Relaxed structures from a DFT study of these cases:
- an O vacancy with added 2 H near the interface of amorphous SiO2 on amorphous InGaZnO4 (model 2)
- an O vacancy near the interface of amorphous SiO2 on amorphous InGaZnO4 (model 2)

They can include metastable forms and reference structures, such as a clean host or a free molecule. Learned potentials proposed many of the starting structures, and made any amorphous part.

A periodic cell (Ga20H2In20O149Si35Zn20, charge +1, net moment 1 μB), relaxed in r2SCAN:
246
Lattice="11 0 0 0 11 0 0 0 26.7144" pbc="T T T"
O 3.379 9.01 0.033
O 6.919 1.528 0.142
In 10.924 9.042 0.065
Zn 8.979 1.216 0.299
In 8.568 5.907 0.437
O 7.348 4.048 0.475
O 6.791 9.457 0.602
O 6.699 6.835 0.654
Zn 5.848 0.145 0.846
Zn 10.781 3.446 0.907
O 9.654 10.52 0.935
Ga 2.482 10.512 1.045
Zn 2.568 7.535 1.215
O 9.589 7.746 1.215
O 3.897 6.249 1.661
O 4.201 10.982 1.695
O 1.366 9.175 1.764
O 9.46 2.353 1.873
Zn 2.413 2.488 1.914
O 1.584 0.817 2.131
O 1.071 4.007 2.229
In 8.333 9.269 2.243
O 9.121 5.306 2.334
Zn 10.53 0.698 2.512
In 5.658 6.629 2.595
Zn 10.6 6.694 2.573
In 7.89 3.443 2.712
O 3.687 3.394 2.91
O 1.442 6.863 2.931
In 2.795 5.238 3.208
O 6.595 1.987 3.384
O 7.415 7.629 3.403
Ga 4.556 10.259 3.403
O 8.943 10.796 3.531
Ga 1.634 8.606 3.641
O 6.383 10.18 3.624
O 6.712 5.058 3.679
O 3.525 8.754 3.658
In 0.06 3.616 4.017
Ga 8.415 5.984 4.027
Zn 4.828 2.4 4.066
Zn 1.901 0.801 4.332
O 0.154 1.608 4.273
O 3.857 0.617 4.445
Ga 7.351 0.657 4.447
O 4.404 6.244 4.416
O 9.111 4.072 4.537
O 9.988 6.815 4.543
O 0.905 10.008 4.62
O 1.573 4.673 5.144
Zn 6.877 8.677 5.088
Zn 10.056 0.055 5.191
Ga 5.683 5.139 5.379
Ga 3.71 7.707 5.458
O 1.797 7.779 5.545
O 4.554 3.619 5.642
O 8.628 1.331 5.667
O 5.036 9.006 5.916
O 6.692 6.725 6.085
O 8.304 9.557 6.076
O 6.17 0.941 6.2
Ga 2.763 3.608 6.19
In 0.229 6.352 6.202
O 2.355 1.781 6.281
In 4.289 0.072 6.494
In 9.006 3.226 6.513
O 6.998 4.224 6.457
Ga 1.089 9.462 6.475
O 10.988 10.949 6.949
O 4.018 6.644 7.024
O 9.538 5.3 7.2
O 2.703 9.864 7.247
Zn 7.837 0.374 7.302
Zn 6.113 2.668 7.287
Ga 0.888 1.463 7.438
O 10.905 3.014 7.435
Ga 7.717 5.785 7.358
Zn 5.593 7.762 7.468
O 10.861 8.303 7.451
Ga 9.033 8.822 7.568
O 2.8 4.104 7.944
O 8.012 2.245 8.168
O 1.086 6.094 8.22
Ga 2.995 5.953 8.375
O 8.17 7.408 8.377
O 4.427 0.626 8.568
Zn 0.046 4.482 8.725
O 8.374 10.119 8.771
Zn 3.34 2.489 8.898
O 5.401 3.052 9.037
O 5.428 8.752 9.029
O 1.669 1.412 9.106
O 7.192 5.231 9.104
Ga 0.672 7.81 9.247
In 3.548 9.719 9.164
O 2.594 7.749 9.547
Ga 8.599 2.695 9.838
O 4.177 5.748 9.826
Ga 8.723 6.158 9.829
Ga 5.655 4.634 9.951
O 0.516 9.57 10.029
Zn 9.844 10.56 9.994
O 9.959 1.495 10.172
O 9.496 4.37 10.182
O 10.331 7.063 10.249
In 7.043 8.926 10.285
In 5.266 1.323 10.441
Ga 0.689 1.988 10.53
O 1.044 3.811 10.833
O 3.676 2.62 10.877
O 3.502 10.609 11.047
O 7.359 2.155 11.125
Ga 3.701 7.09 11.124
O 7.889 7.108 11.198
O 6.106 10.605 11.314
O 8.747 9.729 11.508
Ga 2.742 3.918 11.667
In 1.578 10.127 11.733
O 5.896 4.732 11.79
Zn 10.587 4.674 11.928
O 5.309 7.857 11.856
O 0.902 1.103 12.113
O 2.969 5.7 12.231
In 9.661 7.942 12.252
O 2.716 8.281 12.276
In 7.665 0.397 12.406
Zn 6.924 3.382 12.698
In 4.415 9.649 12.729
In 6.687 6.413 12.782
O 10.777 6.298 12.876
Zn 1.456 7.075 13.159
O 0.321 9.061 13.307
O 6.207 1.806 13.483
O 2.604 3.442 13.451
O 10.356 3.448 13.618
O 8.074 4.713 13.598
O 2.45 10.516 13.797
O 8.924 0.623 13.918
In 0.985 2.098 13.902
O 8.164 7.569 13.851
In 3.463 5.133 14.246
O 5.543 10.462 14.218
O 5.28 6.266 14.439
Si 1.153 9.87 14.48
Si 9.199 4.069 14.598
Si 5.616 0.979 14.752
O 0.178 0.081 14.995
O 2.167 6.542 15.096
Si 9.549 10.904 15.178
O 4.2 1.613 15.255
Si 8.164 8.073 15.383
O 9.095 9.382 15.42
O 8.377 2.971 15.472
O 4.017 8.293 15.636
Si 5.297 7.306 15.716
O 1.654 2.477 15.761
O 9.891 4.989 15.783
O 6.596 8.225 15.8
O 1.434 8.956 15.78
O 6.62 1.09 16.036
Si 3.188 2.48 16.136
Si 2.519 7.805 16.06
O 3.839 4.08 16.173
O 9.205 0.69 16.542
Si 8.012 1.771 16.479
O 8.717 7.121 16.558
O 5.079 6.315 16.993
Si 9.425 5.795 17.104
Si 4.729 4.793 17.385
O 6.066 3.945 17.544
O 3.222 2.065 17.693
O 2.545 7.555 17.654
O 7.967 2.313 18.003
O 8.423 4.95 18.062
O 10.59 6.282 18.144
O 0.788 0.883 18.332
Si 7.413 3.75 18.416
Si 2.049 1.866 18.768
O 3.92 4.763 18.768
O 9.895 9.813 19.089
Si 2.612 7.966 19.21
O 1.407 3.259 19.299
Si 10.875 0.112 19.427
O 3.04 9.494 19.521
Si 10.897 6.621 19.691
O 1.153 7.616 19.816
O 2.879 1.147 19.964
O 7.104 3.709 19.997
O 3.686 7.066 19.999
O 9.896 1.151 20.223
Si 3.894 5.493 20.214
Si 9.253 9.073 20.399
O 0.139 5.249 20.527
O 9.691 7.491 20.463
O 0.933 10.551 20.532
Si 2.537 10.676 20.521
Si 1.276 4.083 20.685
O 7.647 9.1 20.748
O 2.689 4.803 21.041
O 5.306 5.377 20.982
Si 6.462 4.313 21.323
Si 9.367 0.584 21.648
O 7.741 0.564 21.745
O 9.763 9.967 21.691
O 0.91 3.045 21.864
Si 7.155 10.06 22.004
O 3.099 10.634 22.016
O 7.686 5.078 22.105
O 5.566 9.975 22.114
H 9.216 7.368 22.157
O 5.8 3.186 22.252
O 10.03 1.391 22.843
O 8.754 7.361 23.039
Si 4.373 10.649 22.987
Si 0.234 2.413 23.178
Si 7.829 5.954 23.429
O 4.922 1.079 23.512
O 7.734 9.656 23.491
Si 5.279 2.642 23.67
O 10.534 3.593 24.005
H 6.527 6.334 23.954
O 1.295 1.633 24.113
O 3.92 3.369 24.214
O 0.603 5.926 24.348
Si 8.765 8.688 24.251
O 3.93 9.827 24.282
O 8.827 5.393 24.552
O 2.94 7.361 24.641
O 6.461 2.99 24.748
Si 10.396 4.941 24.82
O 10.179 9.094 24.775
Si 1.843 6.375 25.338
Si 3.844 8.571 25.28
O 7.946 7.911 25.427
O 5.381 8.046 25.396
Si 1.184 1.413 25.731
Si 3.442 3.598 25.753
O 2.631 5.001 25.82
O 1.496 10.894 26.179
O 10.771 1.953 26.283
O 2.402 2.434 26.333
Si 6.384 3.026 26.394
O 10.309 4.892 26.427
Si 6.623 8.131 26.399
O 1.17 7.187 26.555
O 4.785 3.367 26.67

A periodic cell (Ga20H2In20O149Si35Zn20), relaxed in r2SCAN:
246
Lattice="11 0 0 0 11 0 0 0 26.7144" pbc="T T T"
In 10.934 8.973 0.034
O 6.91 1.407 0.072
In 8.401 5.736 0.144
O 3.47 9.023 0.109
Zn 8.95 1.096 0.215
O 7.116 3.903 0.622
Zn 10.715 3.398 0.661
O 6.682 6.93 0.786
O 6.785 9.493 0.849
Zn 5.823 0.142 0.928
O 9.698 10.486 0.972
Ga 2.486 10.474 1.078
Zn 2.633 7.531 1.236
O 9.668 7.747 1.266
O 3.919 6.205 1.691
O 4.176 0.002 1.774
O 9.467 2.329 1.774
Zn 2.334 2.493 1.755
O 1.4 9.128 1.805
O 1.573 0.798 2.139
O 0.994 4.008 2.06
O 9.043 5.282 2.125
In 8.437 9.188 2.252
Zn 10.513 0.678 2.439
Zn 10.668 6.527 2.352
In 7.858 3.396 2.609
In 5.685 6.622 2.6
O 1.446 6.795 2.947
O 3.514 3.29 2.978
In 2.801 5.205 3.186
O 6.569 1.958 3.375
Ga 4.529 10.232 3.449
O 7.443 7.612 3.471
O 8.91 10.77 3.537
Ga 1.597 8.554 3.634
O 6.722 5.039 3.666
O 3.503 8.722 3.701
O 6.33 10.151 3.748
In 0.042 3.581 3.846
Ga 8.457 5.954 3.856
Zn 4.795 2.365 4.038
Zn 1.883 0.786 4.25
O 0.134 1.598 4.246
Ga 7.334 0.623 4.427
O 9.115 4.027 4.42
O 4.405 6.224 4.42
O 10.039 6.7 4.435
O 3.821 0.594 4.479
O 0.886 9.979 4.616
O 1.522 4.617 5.099
Zn 6.852 8.652 5.118
Zn 10.057 0.065 5.152
Ga 5.702 5.119 5.346
Ga 3.691 7.688 5.453
O 1.767 7.754 5.548
O 8.599 1.309 5.65
O 4.546 3.614 5.614
O 4.996 8.989 5.965
Ga 2.745 3.591 6.148
In 0.224 6.315 6.128
O 6.621 6.708 6.139
O 8.272 9.545 6.106
O 6.141 0.939 6.234
O 2.345 1.772 6.295
In 9 3.213 6.424
O 7.017 4.202 6.424
In 4.263 0.059 6.506
Ga 1.065 9.456 6.462
O 10.96 10.947 6.933
O 3.952 6.648 7.033
O 9.532 5.282 7.132
Zn 7.823 0.359 7.288
Zn 6.116 2.662 7.266
Ga 7.714 5.771 7.333
O 2.661 9.868 7.268
Ga 0.868 1.456 7.424
O 10.864 2.993 7.414
O 10.845 8.299 7.445
Zn 5.538 7.731 7.493
Ga 9.025 8.818 7.58
O 2.78 4.091 7.909
O 8.018 2.242 8.139
O 1.048 6.081 8.188
Ga 2.95 5.93 8.367
O 8.189 7.379 8.362
O 4.397 0.612 8.583
Zn 10.971 4.49 8.656
O 8.351 10.107 8.788
Zn 3.315 2.48 8.871
O 5.386 3.054 9.007
O 1.638 1.417 9.102
O 7.18 5.223 9.083
O 5.398 8.725 9.056
Ga 0.646 7.803 9.227
In 3.522 9.706 9.172
O 2.558 7.738 9.552
Ga 8.585 2.688 9.811
O 4.149 5.741 9.816
Ga 8.704 6.161 9.821
Ga 5.637 4.634 9.926
O 0.481 9.562 10.037
Zn 9.816 10.567 10.012
O 9.945 1.498 10.182
O 9.485 4.37 10.155
O 10.32 7.053 10.245
In 7.018 8.943 10.299
In 5.264 1.336 10.42
Ga 0.674 1.995 10.534
O 3.673 2.628 10.85
O 1.036 3.809 10.855
O 7.343 2.152 11.104
Ga 3.69 7.088 11.124
O 3.481 10.59 11.058
O 7.879 7.122 11.182
O 6.084 10.624 11.308
O 8.719 9.738 11.523
Ga 2.74 3.916 11.661
In 1.555 10.125 11.733
O 5.901 4.744 11.759
Zn 10.578 4.675 11.923
O 5.297 7.869 11.862
O 0.902 1.11 12.117
O 2.978 5.693 12.236
In 9.665 7.953 12.242
O 2.699 8.273 12.282
In 7.625 0.395 12.44
Zn 6.936 3.397 12.666
In 6.7 6.42 12.769
In 4.388 9.649 12.76
O 10.778 6.304 12.862
Zn 1.468 7.043 13.168
O 0.293 9.089 13.293
O 2.628 3.426 13.438
O 6.21 1.851 13.494
O 8.091 4.73 13.549
O 10.349 3.449 13.626
O 8.185 7.59 13.839
O 2.437 10.514 13.798
O 8.943 0.674 13.898
In 0.988 2.111 13.911
O 5.606 10.493 14.179
In 3.497 5.103 14.25
O 5.309 6.245 14.402
Si 1.131 9.876 14.477
Si 9.187 4.09 14.593
Si 5.63 1.004 14.756
O 0.172 0.093 15.015
O 2.193 6.513 15.086
O 4.176 1.564 15.224
Si 9.531 10.967 15.188
Si 8.179 8.103 15.373
O 9.053 9.45 15.414
O 8.318 3.037 15.478
O 4.037 8.282 15.529
Si 5.317 7.296 15.673
O 1.433 8.924 15.742
O 1.686 2.527 15.752
O 9.878 5.016 15.758
O 6.603 8.23 15.764
Si 2.55 7.802 16.022
O 6.6 1.155 16.062
Si 3.219 2.473 16.132
O 3.959 4.035 16.145
O 9.186 0.781 16.533
Si 7.983 1.857 16.526
O 8.753 7.16 16.538
O 5.119 6.304 16.94
Si 9.444 5.823 17.096
Si 4.711 4.819 17.42
O 2.656 7.601 17.606
O 3.256 2.047 17.677
O 6.005 4.018 17.874
O 7.941 2.4 18.049
O 8.422 5.006 18.056
O 10.669 6.268 18.065
O 0.812 0.913 18.36
Si 7.45 3.833 18.591
O 3.685 4.897 18.641
Si 2.088 1.876 18.773
O 9.899 9.936 19.143
Si 2.688 8.009 19.169
O 1.458 3.281 19.256
O 3.094 9.545 19.449
Si 10.906 0.18 19.499
Si 10.957 6.661 19.617
O 1.234 7.629 19.733
O 2.94 1.177 19.962
O 3.744 7.117 19.989
Si 3.841 5.52 20.139
O 7.344 3.831 20.208
O 9.975 1.249 20.312
O 9.784 7.585 20.268
O 0.206 5.269 20.437
Si 9.335 9.122 20.471
O 1.008 10.587 20.546
Si 2.61 10.693 20.501
Si 1.304 4.085 20.652
O 5.282 5.261 20.745
O 7.741 9.13 20.843
O 2.694 4.832 21.033
H 9.133 5.74 21.313
Si 6.397 4.344 21.435
Si 9.42 0.669 21.736
O 9.863 10.065 21.733
O 0.997 2.975 21.791
O 7.799 0.586 21.852
O 3.219 10.586 21.965
Si 7.27 10.048 22.135
O 5.679 3.116 22.2
O 5.675 9.928 22.238
O 7.141 5.237 22.549
Si 8.648 5.837 22.661
O 10.048 1.588 22.898
Si 4.426 10.592 23.019
Si 0.483 2.302 23.169
O 8.78 7.323 23.263
O 4.916 1.031 23.564
O 9.518 4.852 23.594
O 7.879 9.675 23.592
Si 5.234 2.604 23.655
O 1.357 1.196 23.999
O 3.847 3.302 24.185
O 0.511 3.47 24.266
O 0.85 6.001 24.298
Si 8.835 8.569 24.309
O 3.872 9.794 24.292
Si 10.754 4.84 24.606
O 6.386 2.956 24.762
O 3.163 7.281 24.796
O 10.286 9.021 24.784
H 7.785 5.621 25.265
Si 1.989 6.339 25.402
Si 3.955 8.59 25.35
O 5.527 8.232 25.456
Si 1.139 1.216 25.629
Si 3.367 3.471 25.722
O 8.076 8.162 25.699
O 2.674 4.916 25.92
O 10.708 1.76 26.157
O 10.324 4.837 26.167
O 1.474 10.754 26.23
O 2.293 2.311 26.263
Si 6.286 2.894 26.395
Si 6.703 8.228 26.535
O 1.262 7.128 26.608
O 4.665 3.114 26.671

A periodic cell (Ga20H2In20O149Si35Zn20, charge +1, net moment 1 μB), relaxed in r2SCAN:
246
Lattice="11 0 0 0 11 0 0 0 26.7144" pbc="T T T"
O 6.864 1.315 0.011
In 8.248 5.496 0.062
O 3.555 9.062 0.134
In 0.092 9.187 0.084
Zn 8.937 1.116 0.194
O 7.148 3.808 0.487
Zn 10.666 3.446 0.621
O 6.676 6.751 0.663
H 9.247 7.626 0.723
O 6.803 9.369 0.827
Zn 5.814 0.018 0.865
O 9.672 10.535 1
Ga 2.555 10.578 1.134
Zn 2.669 7.585 1.239
O 9.834 7.927 1.429
O 9.403 2.375 1.69
Zn 2.246 2.637 1.738
O 3.969 6.256 1.668
O 4.228 0.05 1.806
O 1.455 9.224 1.8
O 0.872 4.149 2.003
O 9.035 5.359 2.02
O 1.583 0.903 2.116
Zn 10.777 6.348 2.337
In 8.363 9.384 2.39
Zn 10.512 0.805 2.458
In 5.706 6.706 2.609
In 7.877 3.408 2.675
O 3.468 3.373 2.941
O 1.514 6.877 2.887
In 2.876 5.311 3.24
O 6.547 2.017 3.403
O 7.485 7.671 3.412
Ga 4.583 10.264 3.489
O 6.747 5.1 3.625
Ga 1.612 8.612 3.646
O 8.93 10.964 3.56
O 3.525 8.772 3.682
O 6.41 10.202 3.699
Ga 8.491 6.003 3.821
In 0.104 3.685 3.914
Zn 4.752 2.43 3.994
O 0.156 1.686 4.223
Zn 1.905 0.856 4.273
O 10.119 6.682 4.347
O 9.122 4.082 4.375
O 4.446 6.303 4.419
O 3.855 0.642 4.477
Ga 7.314 0.727 4.517
O 0.902 10.053 4.601
O 1.585 4.713 5.098
Zn 6.886 8.687 5.142
Zn 10.072 0.151 5.178
Ga 5.727 5.168 5.331
O 1.778 7.812 5.517
Ga 3.704 7.764 5.459
O 4.552 3.678 5.568
O 8.634 1.408 5.693
O 5.03 9.063 5.923
O 8.347 9.588 6.044
In 0.224 6.38 6.149
O 6.644 6.777 6.1
O 6.184 0.973 6.227
Ga 2.774 3.654 6.157
O 2.353 1.834 6.259
O 7.021 4.262 6.405
In 4.285 0.119 6.515
In 9.036 3.313 6.45
Ga 1.078 9.518 6.456
O 10.988 0.012 6.928
O 3.971 6.711 7.016
O 9.523 5.366 7.081
O 2.693 9.892 7.238
Zn 7.883 0.454 7.334
Zn 6.155 2.719 7.275
Ga 7.719 5.844 7.318
Ga 0.886 1.527 7.412
O 10.912 3.085 7.417
O 10.861 8.346 7.421
Zn 5.558 7.785 7.481
Ga 9.039 8.872 7.56
O 2.799 4.149 7.913
O 8.033 2.33 8.145
O 1.062 6.126 8.19
Ga 2.97 6.002 8.363
O 8.183 7.447 8.353
O 4.412 0.654 8.573
Zn 0.116 4.489 8.765
O 8.37 10.163 8.76
Zn 3.342 2.529 8.867
O 5.394 3.088 9.001
O 5.412 8.789 9.028
O 1.67 1.453 9.075
O 7.188 5.273 9.056
Ga 0.655 7.845 9.221
In 3.525 9.746 9.163
O 2.572 7.773 9.534
Ga 8.596 2.735 9.829
O 4.175 5.79 9.794
Ga 8.714 6.195 9.805
Ga 5.652 4.673 9.91
O 0.504 9.607 10.005
Zn 9.825 10.591 10.012
O 9.955 1.528 10.142
O 9.487 4.412 10.156
O 10.32 7.101 10.227
In 7.021 8.956 10.29
In 5.266 1.361 10.429
Ga 0.688 1.997 10.505
O 3.67 2.65 10.843
O 1.027 3.838 10.774
O 3.483 10.621 11.048
O 7.347 2.172 11.102
Ga 3.695 7.104 11.117
O 7.874 7.134 11.17
O 6.088 10.638 11.299
O 8.724 9.753 11.502
Ga 2.722 3.937 11.635
O 5.89 4.754 11.742
In 1.561 10.13 11.725
O 5.301 7.885 11.843
Zn 10.559 4.687 11.91
O 0.896 1.116 12.084
O 2.97 5.704 12.211
In 9.648 7.96 12.239
O 2.703 8.285 12.264
In 7.63 0.411 12.425
Zn 6.899 3.401 12.67
In 4.394 9.663 12.735
O 10.77 6.313 12.843
In 6.677 6.427 12.758
Zn 1.456 7.062 13.147
O 0.295 9.078 13.28
O 2.556 3.438 13.405
O 6.166 1.837 13.469
O 8.062 4.75 13.521
O 10.324 3.476 13.587
O 8.983 0.737 13.84
O 8.153 7.592 13.821
O 2.434 10.508 13.782
In 0.931 2.11 13.876
In 3.451 5.09 14.235
O 5.599 10.469 14.181
O 5.262 6.234 14.394
Si 1.132 9.868 14.465
Si 9.158 4.106 14.556
Si 5.6 0.987 14.739
O 0.164 0.08 14.988
O 2.16 6.513 15.061
Si 9.523 10.99 15.132
O 4.142 1.529 15.216
Si 8.158 8.117 15.348
O 8.961 9.504 15.328
O 8.283 3.031 15.407
O 4.017 8.247 15.62
O 1.62 2.471 15.722
O 9.836 5.015 15.741
Si 5.288 7.244 15.696
O 1.425 8.927 15.739
O 6.595 8.148 15.801
O 6.587 1.147 16.031
Si 2.507 7.776 16.033
Si 3.148 2.407 16.114
O 3.861 3.98 16.125
O 9.186 0.794 16.485
Si 7.975 1.856 16.463
O 8.867 7.249 16.497
O 5.08 6.22 16.94
Si 9.371 5.836 17.059
Si 4.62 4.745 17.394
O 2.513 7.518 17.618
O 3.15 1.941 17.654
O 5.872 3.879 17.856
O 8.187 5.08 17.873
O 7.958 2.425 17.975
O 10.518 6.143 18.165
O 0.72 0.764 18.411
Si 7.369 3.829 18.468
O 3.579 4.842 18.603
Si 1.997 1.76 18.762
O 1.364 3.175 19.23
Si 2.531 7.923 19.178
O 9.855 9.745 19.282
O 2.943 9.459 19.454
Si 10.83 0.041 19.568
Si 10.827 6.53 19.708
O 1.084 7.534 19.768
O 2.865 1.084 19.961
O 3.596 7.045 20.003
O 7.348 3.843 20.087
Si 3.748 5.453 20.097
O 9.872 1.101 20.362
O 0.107 5.135 20.514
O 9.661 7.392 20.466
Si 2.53 10.61 20.524
Si 1.24 3.972 20.629
O 5.224 5.245 20.649
Si 9.28 8.962 20.622
O 0.932 10.527 20.657
O 2.638 4.715 21.004
O 7.688 9.013 21.004
Si 6.438 4.431 21.277
Si 9.381 0.558 21.816
O 0.973 2.841 21.758
O 9.803 9.944 21.872
O 7.763 0.499 21.981
O 3.179 10.479 21.974
O 7.305 5.491 22.14
O 5.819 3.274 22.212
O 5.638 9.864 22.329
Si 7.228 9.971 22.259
O 10.03 1.504 22.949
Si 4.387 10.611 23.01
Si 0.461 2.242 23.153
Si 8.288 5.865 23.326
O 4.851 1.116 23.367
O 9.558 4.885 23.365
O 8.879 7.355 23.356
Si 5.241 2.656 23.568
O 7.792 9.617 23.762
O 1.376 1.198 24.009
O 3.883 3.383 24.138
O 0.48 3.476 24.195
O 0.831 6.026 24.312
Si 8.876 8.604 24.408
O 3.918 9.916 24.381
Si 10.733 4.853 24.471
H 7.539 5.636 24.627
O 6.399 2.9 24.703
O 3.139 7.373 24.782
O 10.268 9.154 24.905
Si 1.987 6.402 25.398
O 5.565 8.2 25.402
Si 3.988 8.642 25.358
Si 1.169 1.273 25.632
Si 3.383 3.53 25.673
O 8.168 7.932 25.772
O 2.702 4.982 25.881
O 10.08 4.827 25.98
O 10.726 1.795 26.146
O 2.291 2.399 26.218
Si 6.255 2.788 26.323
O 1.548 10.824 26.253
Si 6.713 8.123 26.508
O 4.671 3.119 26.615
O 1.256 7.184 26.608

A periodic cell (Ga20H2In20O149Si35Zn20, charge +2), relaxed in r2SCAN:
246
Lattice="11 0 0 0 11 0 0 0 26.7144" pbc="T T T"
O 3.348 9.043 0.052
In 10.913 9.04 0.068
O 6.93 1.55 0.159
Zn 8.984 1.235 0.302
In 8.546 5.948 0.426
O 7.352 4.074 0.46
O 6.664 6.851 0.7
O 6.729 9.476 0.699
Zn 5.835 0.206 0.886
Zn 10.75 3.492 0.901
O 9.635 10.526 0.929
Ga 2.459 10.534 1.052
Zn 2.561 7.556 1.222
O 9.574 7.764 1.242
O 4.179 0.01 1.71
O 3.888 6.272 1.677
O 1.341 9.194 1.775
O 9.456 2.376 1.887
Zn 2.39 2.51 1.889
O 1.567 0.836 2.144
O 1.045 4.034 2.231
O 9.096 5.326 2.323
In 8.318 9.287 2.252
Zn 10.52 0.707 2.512
In 5.646 6.632 2.616
Zn 10.594 6.689 2.565
In 7.877 3.461 2.704
O 3.652 3.405 2.915
O 1.43 6.875 2.932
In 2.775 5.252 3.208
O 6.577 2.008 3.377
O 7.4 7.645 3.413
Ga 4.542 10.275 3.409
O 8.929 10.811 3.527
Ga 1.622 8.617 3.644
O 6.368 10.203 3.638
O 6.705 5.07 3.683
O 3.514 8.767 3.659
In 0.041 3.61 4.005
Ga 8.405 5.996 4.024
Zn 4.805 2.416 4.064
Zn 1.889 0.815 4.338
O 0.137 1.612 4.28
O 4.392 6.256 4.411
O 3.848 0.629 4.455
Ga 7.332 0.682 4.455
O 9.104 4.08 4.527
O 9.982 6.816 4.533
O 0.895 10.016 4.621
O 1.541 4.68 5.135
Zn 6.871 8.697 5.096
Zn 10.033 0.053 5.194
Ga 5.662 5.15 5.388
Ga 3.698 7.72 5.459
O 1.785 7.779 5.54
O 4.523 3.641 5.628
O 8.62 1.352 5.662
O 5.03 9.013 5.912
O 6.684 6.733 6.069
O 8.315 9.567 6.063
O 6.168 0.951 6.193
Ga 2.737 3.624 6.189
In 0.207 6.363 6.208
O 2.332 1.799 6.264
O 6.982 4.229 6.443
In 4.292 0.073 6.495
In 9.004 3.246 6.516
Ga 1.078 9.474 6.474
O 10.978 10.959 6.943
O 4.02 6.639 7.005
O 9.521 5.316 7.153
O 2.701 9.864 7.232
Zn 7.847 0.389 7.307
Zn 6.122 2.671 7.289
Ga 7.71 5.795 7.342
Ga 0.873 1.475 7.429
O 10.906 3.037 7.428
O 10.851 8.309 7.436
Zn 5.589 7.761 7.463
Ga 9.024 8.83 7.569
O 2.779 4.117 7.942
O 8.012 2.256 8.16
O 1.076 6.097 8.2
Ga 2.99 5.974 8.367
O 8.159 7.41 8.358
O 4.425 0.628 8.555
Zn 0.123 4.452 8.777
O 8.365 10.125 8.762
Zn 3.339 2.495 8.884
O 5.389 3.057 9.021
O 5.422 8.759 9.012
O 1.672 1.414 9.084
O 7.196 5.225 9.08
Ga 0.666 7.815 9.236
In 3.542 9.721 9.157
O 2.588 7.746 9.516
Ga 8.601 2.689 9.839
O 4.191 5.765 9.799
Ga 8.724 6.151 9.813
Ga 5.658 4.638 9.933
O 0.508 9.573 10.012
Zn 9.823 10.556 10.009
O 9.968 1.491 10.14
O 9.496 4.366 10.166
O 10.324 7.065 10.223
In 7.02 8.912 10.298
In 5.263 1.328 10.435
Ga 0.696 1.973 10.518
O 1.041 3.813 10.779
O 3.668 2.615 10.859
O 3.493 10.604 11.034
O 7.353 2.138 11.109
Ga 3.713 7.083 11.114
O 7.888 7.095 11.178
O 6.089 10.605 11.293
O 8.726 9.717 11.501
Ga 2.735 3.915 11.648
In 1.571 10.117 11.721
O 5.899 4.727 11.765
O 5.321 7.864 11.836
Zn 10.575 4.655 11.921
O 0.909 1.099 12.099
O 2.982 5.689 12.209
In 9.659 7.934 12.241
O 2.717 8.269 12.248
In 7.624 0.373 12.428
Zn 6.926 3.376 12.679
In 4.399 9.642 12.731
O 10.787 6.29 12.839
In 6.697 6.4 12.771
Zn 1.465 7.059 13.148
O 0.323 9.053 13.283
O 2.583 3.437 13.424
O 6.191 1.817 13.472
O 10.352 3.431 13.586
O 8.083 4.706 13.555
O 8.175 7.557 13.83
O 2.457 10.495 13.777
O 8.945 0.624 13.881
In 0.977 2.087 13.898
In 3.469 5.108 14.235
O 5.58 10.465 14.177
O 5.287 6.245 14.408
Si 1.156 9.856 14.463
Si 9.196 4.058 14.57
Si 5.616 0.977 14.742
O 0.186 0.073 14.972
O 2.177 6.528 15.065
O 4.187 1.578 15.241
Si 9.552 10.904 15.152
O 8.363 2.967 15.438
Si 8.177 8.064 15.364
O 9.093 9.383 15.385
O 4.029 8.28 15.577
O 1.66 2.478 15.745
O 9.893 4.977 15.741
Si 5.306 7.289 15.684
O 6.606 8.206 15.772
O 1.44 8.937 15.755
O 6.62 1.092 16.023
Si 2.536 7.793 16.029
Si 3.191 2.464 16.128
O 3.866 4.054 16.148
O 9.208 0.695 16.51
Si 8.013 1.775 16.463
O 8.745 7.117 16.531
O 5.082 6.3 16.958
Si 9.45 5.784 17.072
Si 4.734 4.783 17.371
O 6.072 3.947 17.573
O 2.592 7.549 17.618
O 3.222 2.058 17.685
O 7.981 2.317 17.986
O 8.443 4.95 18.036
O 10.649 6.244 18.076
O 0.788 0.88 18.317
Si 7.438 3.755 18.418
O 3.89 4.763 18.733
Si 2.05 1.859 18.763
O 9.831 9.868 19.126
Si 2.642 7.959 19.176
O 1.408 3.242 19.307
Si 10.881 0.12 19.424
O 3.082 9.484 19.487
Si 10.917 6.62 19.627
O 1.177 7.613 19.76
O 2.882 1.134 19.954
O 7.158 3.707 20.007
O 3.706 7.059 19.978
Si 3.89 5.482 20.186
O 9.967 1.191 20.254
O 9.704 7.49 20.325
O 0.152 5.257 20.483
Si 9.318 9.05 20.451
O 0.954 10.503 20.485
Si 2.556 10.652 20.488
Si 1.272 4.093 20.675
O 5.31 5.353 20.935
O 2.695 4.797 21.029
O 7.723 8.974 20.996
Si 6.462 4.301 21.311
O 7.778 0.563 21.696
Si 9.414 0.595 21.653
O 9.82 9.986 21.719
O 0.889 3.09 21.884
O 3.121 10.607 21.986
O 7.639 5.088 22.14
Si 7.184 10.11 22.104
O 5.786 3.178 22.243
H 8.146 7.852 22.167
O 5.601 9.984 22.184
O 10.025 1.408 22.873
O 8.441 7.466 23.048
Si 4.36 10.659 22.994
Si 0.209 2.46 23.191
O 4.891 1.096 23.519
Si 7.752 5.952 23.469
O 7.771 9.813 23.616
Si 5.265 2.655 23.666
O 10.469 3.622 24.018
O 1.282 1.699 24.135
H 6.455 6.143 24.11
O 3.919 3.391 24.232
Si 8.703 8.706 24.32
O 3.893 9.858 24.296
O 0.654 5.911 24.356
O 8.88 5.555 24.535
O 6.457 2.991 24.745
O 2.947 7.379 24.669
Si 10.401 4.989 24.811
O 10.168 8.981 24.792
Si 3.82 8.608 25.298
Si 1.861 6.383 25.36
O 5.361 8.101 25.437
O 7.911 7.97 25.535
Si 1.172 1.446 25.742
Si 3.449 3.612 25.771
O 2.655 5.021 25.867
O 1.471 10.922 26.188
O 10.761 1.984 26.305
O 2.398 2.455 26.362
Si 6.388 3.041 26.388
O 10.28 4.934 26.423
Si 6.573 8.167 26.47
O 1.166 7.19 26.572
O 4.792 3.366 26.686
